Relaxed point defects in NiLiPt2Hf3Sn2Al (Imm2)

Each is one defect in a periodic cell, named by the atoms that it adds and removes. Nearby atoms may have rearranged, and its site needn't be the most stable one. Unless it was free, the lattice is the bulk crystal's, which may come from another functional.

One Ni vacancy (Al8Hf24Li8Ni7Pt16Sn16), relaxed in PBEsol:
79
Lattice="8.6876 0 -6.302 0 0 -12.6039 17.3752 13.1564 -12.6039" pbc="T T T"
Sn 21.711 10.981 -26.747
Hf 17.375 11.102 -23.833
Hf 21.717 10.989 -23.747
Sn 15.22 8.778 -23.605
Sn 19.53 8.778 -23.605
Pt 15.216 11.084 -22.125
Pt 19.535 11.084 -22.125
Ni 15.206 6.578 -22.016
Al 13.031 6.578 -20.581
Hf 15.201 8.746 -20.603
Hf 19.549 8.746 -20.603
Sn 17.375 10.969 -20.452
Sn 21.727 10.981 -20.446
Pt 13.027 4.509 -18.975
Li 10.861 6.578 -18.975
Li 15.205 6.578 -18.977
Pt 13.027 8.648 -18.975
Pt 17.375 8.643 -18.975
Hf 8.688 2.054 -17.531
Hf 17.375 10.983 -17.452
Hf 21.721 10.989 -17.445
Sn 6.533 4.379 -17.303
Sn 10.843 4.379 -17.303
Sn 15.2 8.765 -17.298
Sn 19.551 8.765 -17.298
Hf 8.688 6.578 -17.18
Hf 13.025 6.578 -17.174
Pt 6.528 2.072 -15.823
Pt 10.847 2.072 -15.823
Pt 15.198 11.105 -15.826
Pt 19.552 11.105 -15.826
Ni 10.857 6.578 -15.714
Ni 15.202 6.578 -15.708
Hf 6.513 4.411 -14.301
Hf 10.862 4.411 -14.301
Al 8.688 6.578 -14.283
Al 13.032 6.578 -14.279
Hf 15.203 8.748 -14.302
Hf 19.548 8.748 -14.302
Sn 17.375 10.977 -14.165
Sn 4.336 2.175 -14.144
Sn 8.688 2.187 -14.15
Hf 6.506 0 -14.021
Hf 2.079 0 -13.945
Pt 8.688 4.513 -12.673
Pt 13.036 4.509 -12.673
Li 10.858 6.578 -12.675
Li 15.202 6.578 -12.673
Pt 13.036 8.648 -12.673
Pt 17.375 8.65 -12.674
Ni 4.335 0 -12.567
Hf 8.688 2.173 -11.15
Al 2.212 0 -11.08
Al 6.519 0 -11.139
Hf 4.342 2.167 -11.143
Sn 6.512 4.391 -10.996
Sn 10.863 4.391 -10.996
Hf 8.688 6.578 -10.869
Hf 13.037 6.578 -10.872
Li 0 0 -9.456
Li 4.42 0 -9.487
Pt 6.511 2.051 -9.524
Pt 10.864 2.051 -9.524
Ni 10.861 6.578 -9.406
Hf 6.515 4.408 -8
Hf 10.86 4.408 -8
Al 8.688 6.578 -7.972
Sn 8.688 2.18 -7.863
Sn 4.352 2.175 -7.842
Hf 2.182 0 -7.719
Hf 6.608 0 -7.643
Pt 8.688 4.506 -6.372
Ni 0 0 -6.261
Ni 4.352 0 -6.265
Al 2.169 0 -4.838
Al 6.475 0 -4.778
Hf 4.345 2.167 -4.841
Li 0 0 -3.263
Li 4.268 0 -3.185
